Relaxed crystal structures

CuGa2Se3I (Cm), relaxed in r2SCAN+rVV10:
{"group": "Cm", "cell": {"a": 13.102, "b": 3.888, "c": 6.947, "beta": 99.39}, "sites": [["Cu", "2a", 0, 0, 0], ["Ga", "2a", 0.262, 0, 0.7282], ["Ga", "2a", 0.5084, 0, 0.4934], ["Se", "2a", 0.4477, 0, 0.8072], ["Se", "2a", 0.699, 0, 0.5293], ["Se", "2a", 0.943, 0, 0.308], ["I", "2a", 0.202, 0, 0.0594]]}

CuGaO2 (Pna21), relaxed in r2SCAN+rVV10:
{"group": "Pna2_1", "cell": {"a": 5.449, "b": 6.61, "c": 5.193}, "sites": [["Ga", "4a", 0.0812, 0.1221, 0], ["Cu", "4a", 0.0207, 0.6191, 0.9679], ["O", "4a", 0.0614, 0.1042, 0.3558], ["O", "4a", 0.0978, 0.6551, 0.3904]]}

K2CuGaP2 (Pmmn), relaxed in r2SCAN+rVV10:
{"group": "Pmmn", "origin": 2, "cell": {"a": 10.136, "b": 3.988, "c": 6.895}, "sites": [["K", "4f", -0.0048, 0.25, 0.7644], ["Cu", "2a", 0.25, 0.25, 0.0728], ["Ga", "2b", 0.25, 0.75, 0.5929], ["P", "2a", 0.25, 0.25, 0.4059], ["P", "2b", 0.25, 0.75, 0.9222]]}

Rb2CuGaP2 (Pmmn), relaxed in r2SCAN+rVV10:
{"group": "Pmmn", "origin": 2, "cell": {"a": 10.826, "b": 4.008, "c": 6.923}, "sites": [["Rb", "4f", -0.0053, 0.25, 0.7631], ["Cu", "2a", 0.25, 0.25, 0.0726], ["Ga", "2b", 0.25, 0.75, 0.5938], ["P", "2a", 0.25, 0.25, 0.4065], ["P", "2b", 0.25, 0.75, 0.9226]]}

K2CuGaP2 (Pnma), relaxed in r2SCAN+rVV10:
{"group": "Pnma", "cell": {"a": 6.904, "b": 10.133, "c": 7.97}, "sites": [["K", "8d", 0.7385, -0.0053, 0.1271], ["Ga", "4c", 0.0735, 0.25, 0.1219], ["Cu", "4c", 0.0896, 0.25, 0.6243], ["P", "4c", 0.4154, 0.25, 0.12], ["P", "4c", 0.4176, 0.25, 0.6298]]}

Na2CuGaP2 (Pmmn), relaxed in r2SCAN+rVV10:
{"group": "Pmmn", "origin": 2, "cell": {"a": 8.642, "b": 3.925, "c": 6.835}, "sites": [["Na", "4f", -0.0036, 0.25, 0.7764], ["Cu", "2a", 0.25, 0.25, 0.073], ["Ga", "2b", 0.25, 0.75, 0.5885], ["P", "2a", 0.25, 0.25, 0.4025], ["P", "2b", 0.25, 0.75, 0.9188]]}

K2CuGaP2 (Pmma), relaxed in r2SCAN+rVV10:
{"group": "Pmma", "cell": {"a": 10.163, "b": 3.987, "c": 6.884}, "sites": [["K", "2a", 0, 0, 0], ["K", "2d", 0, 0.5, 0.5], ["Cu", "2e", 0.25, 0, 0.3248], ["P", "2e", 0.25, 0, 0.6566], ["Ga", "2f", 0.25, 0.5, 0.8442], ["P", "2f", 0.25, 0.5, 0.1746]]}

K2CuGaP2 (Ibam), relaxed in r2SCAN+rVV10:
{"group": "Ibam", "cell": {"a": 5.771, "b": 15.174, "c": 5.879}, "sites": [["Ga", "4a", 0, 0, 0.25], ["Cu", "4b", 0.5, 0, 0.25], ["P", "8j", 0.2414, 0.0894, 0], ["K", "8j", 0.2373, 0.3258, 0]]}
